Relaxed crystal structures

Pb6Sb6S17 (P21212), relaxed in r2SCAN:
{"group": "P2_12_12", "cell": {"a": 15.633, "b": 23.187, "c": 4.06}, "sites": [["Pb", "4c", 0.0763, 0.1275, -0.0109], ["Pb", "4c", 0.1939, 0.2925, -0.0041], ["Pb", "4c", 0.1969, 0.9628, 0.9909], ["Sb", "4c", 0.0435, 0.7374, 0.4382], ["Sb", "4c", 0.074, 0.4265, 0.4393], ["Sb", "4c", 0.1745, 0.5989, 0.4897], ["S", "2a", 0, 0, 0.7706], ["S", "4c", 0.0309, 0.3447, 1.029], ["S", "4c", 0.0426, 0.93, 0.495], ["S", "4c", 0.1015, 0.2211, 0.4962], ["S", "4c", 0.0867, 0.8064, 0.0094], ["S", "4c", 0.1264, 0.4999, 1.0275], ["S", "4c", 0.1874, 0.0523, 0.4833], ["S", "4c", 0.2168, 0.3833, 0.5069], ["S", "4c", 0.2183, 0.6625, 0.0161]]}

SrPbS2 (P4/mmm), relaxed in r2SCAN:
{"group": "P4/mmm", "cell": {"a": 4.249, "c": 6.003}, "sites": [["Pb", "1a", 0, 0, 0], ["Sr", "1d", 0.5, 0.5, 0.5], ["S", "1c", 0.5, 0.5, 0], ["S", "1b", 0, 0, 0.5]]}

BaPb3S4 (R-3m), relaxed in r2SCAN:
{"group": "R-3m", "cell": {"a": 4.31, "c": 42.095}, "sites": [["Ba", "3a", 0, 0, 0], ["Pb", "3b", 0, 0, 0.5], ["Pb", "6c", 0, 0, 0.2471], ["S", "6c", 0, 0, 0.1265], ["S", "6c", 0, 0, 0.3786]]}

CaPb3S4 (R-3m), relaxed in r2SCAN:
{"group": "R-3m", "cell": {"a": 4.171, "c": 41.202}, "sites": [["Ca", "3a", 0, 0, 0], ["Pb", "3b", 0, 0, 0.5], ["Pb", "6c", 0, 0, 0.2516], ["S", "6c", 0, 0, 0.1242], ["S", "6c", 0, 0, 0.3716]]}

CaPb2S3 (P-3m1), relaxed in r2SCAN:
{"group": "P-3m1", "cell": {"a": 4.154, "c": 10.28}, "sites": [["Ca", "1a", 0, 0, 0], ["Pb", "2d", "1/3", "2/3", 0.6711], ["S", "2d", "1/3", "2/3", 0.1538], ["S", "1b", 0, 0, 0.5]]}

NaSbS2 (R-3m), relaxed in PBEsol:
{"group": "R-3m", "cell": {"a": 3.932, "c": 20.08}, "sites": [["Na", "3a", 0, 0, 0], ["Sb", "3b", 0, 0, 0.5], ["S", "6c", 0, 0, 0.2441]]}

LiSbS2 (I41/amd), relaxed in PBEsol:
{"group": "I4_1/amd", "origin": 2, "cell": {"a": 5.366, "c": 10.921}, "sites": [["Li", "4a", 0, 0.75, 0.125], ["Sb", "4b", 0, 0.25, 0.375], ["S", "8e", 0, 0.25, 0.1253]]}

PbTiS3 (P21/c), relaxed in r2SCAN:
{"group": "P2_1/c", "cell": {"a": 3.64, "b": 13.738, "c": 8.867, "beta": 89.65}, "sites": [["Ti", "4e", 0.2822, 0.0495, 0.1607], ["Pb", "4e", 0.7445, 0.1727, 0.4811], ["S", "4e", 0.7534, 0.1011, -0.0133], ["S", "4e", 0.7506, -0.0091, 0.3226], ["S", "4e", 0.2515, 0.2106, 0.2595]]}

PbZrS3 (Pnma), relaxed in PBEsol:
{"group": "Pnma", "cell": {"a": 7.036, "b": 9.654, "c": 6.682}, "sites": [["Pb", "4c", 0.0766, 0.25, 0.9761], ["Zr", "4b", 0, 0, 0.5], ["S", "4c", 0.4804, 0.25, 0.1108], ["S", "8d", 0.3057, 0.0541, 0.689]]}

PbZrS3 (Pnma), relaxed in PBEsol:
{"group": "Pnma", "cell": {"a": 8.989, "b": 3.748, "c": 13.78}, "sites": [["Zr", "4c", 0.1668, 0.25, 0.049], ["Pb", "4c", 0.4837, 0.75, 0.1731], ["S", "4c", -0.01, 0.75, 0.1067], ["S", "4c", 0.3338, 0.75, -0.0126], ["S", "4c", 0.2723, 0.25, 0.2169]]}
